Relaxed crystal structures

Ca2MnSbO6 (P21/c), relaxed in r2SCAN:
{"group": "P2_1/n", "cell": {"a": 5.318, "b": 5.437, "c": 8.109, "beta": 91.4}, "sites": [["Ca", "4e", 0.9816, 0.0473, 0.2541], ["Mn", "2b", 0.5, 0, 0], ["Sb", "2c", 0, 0.5, 0], ["O", "4e", 0.0918, 0.4721, 0.2336], ["O", "4e", 0.7004, 0.2882, 0.0456], ["O", "4e", 0.2098, 0.2046, 0.947]]}

Mn2Sb2Te5 (P63/mmc), relaxed in r2SCAN:
{"group": "P6_3/mmc", "cell": {"a": 4.235, "c": 34.799}, "sites": [["Mn", "4f", "1/3", "2/3", 0.203], ["Sb", "4e", 0, 0, 0.0978], ["Te", "4f", "1/3", "2/3", 0.0491], ["Te", "4f", "2/3", "1/3", 0.1577], ["Te", "2b", 0, 0, 0.25]]}

BaMn2SbP (I4mm), relaxed in r2SCAN:
{"group": "I4mm", "cell": {"a": 4.212, "c": 13.84}, "sites": [["Ba", "2a", 0, 0, 0], ["Mn", "4b", 0, 0.5, 0.2725], ["Sb", "2a", 0, 0, 0.6484], ["P", "2a", 0, 0, 0.3659]]}

Mn2InSbTe (I4mm), relaxed in r2SCAN:
{"group": "I4mm", "cell": {"a": 4.324, "c": 15.452}, "sites": [["In", "2a", 0, 0, 0], ["Mn", "4b", 0, 0.5, 0.2082], ["Sb", "2a", 0, 0, 0.5982], ["Te", "2a", 0, 0, 0.3165]]}

Mn2TlSbSe (I4mm), relaxed in r2SCAN:
{"group": "I4mm", "cell": {"a": 4.269, "c": 14.627}, "sites": [["Tl", "2a", 0, 0, 0], ["Mn", "4b", 0, 0.5, 0.2333], ["Sb", "2a", 0, 0, 0.6171], ["Se", "2a", 0, 0, 0.3299]]}

Mn2TlSbTe (P4/nmm), relaxed in r2SCAN:
{"group": "P4/nmm", "origin": 2, "cell": {"a": 4.365, "c": 15.456}, "sites": [["Tl", "2c", 0.25, 0.25, 0.7967], ["Mn", "2a", 0.75, 0.25, 0], ["Mn", "2b", 0.75, 0.25, 0.5], ["Sb", "2c", 0.25, 0.25, 0.1087], ["Te", "2c", 0.25, 0.25, 0.3938]]}

Mn2TlSbTe (I41md), relaxed in r2SCAN:
{"group": "I4_1md", "cell": {"a": 4.394, "c": 31.477}, "sites": [["Tl", "4a", 0, 0, 0.6015], ["Mn", "4a", 0, 0, 0.2488], ["Mn", "4a", 0, 0, 0.749], ["Sb", "4a", 0, 0, 0.0513], ["Te", "4a", 0, 0, 0.4464]]}
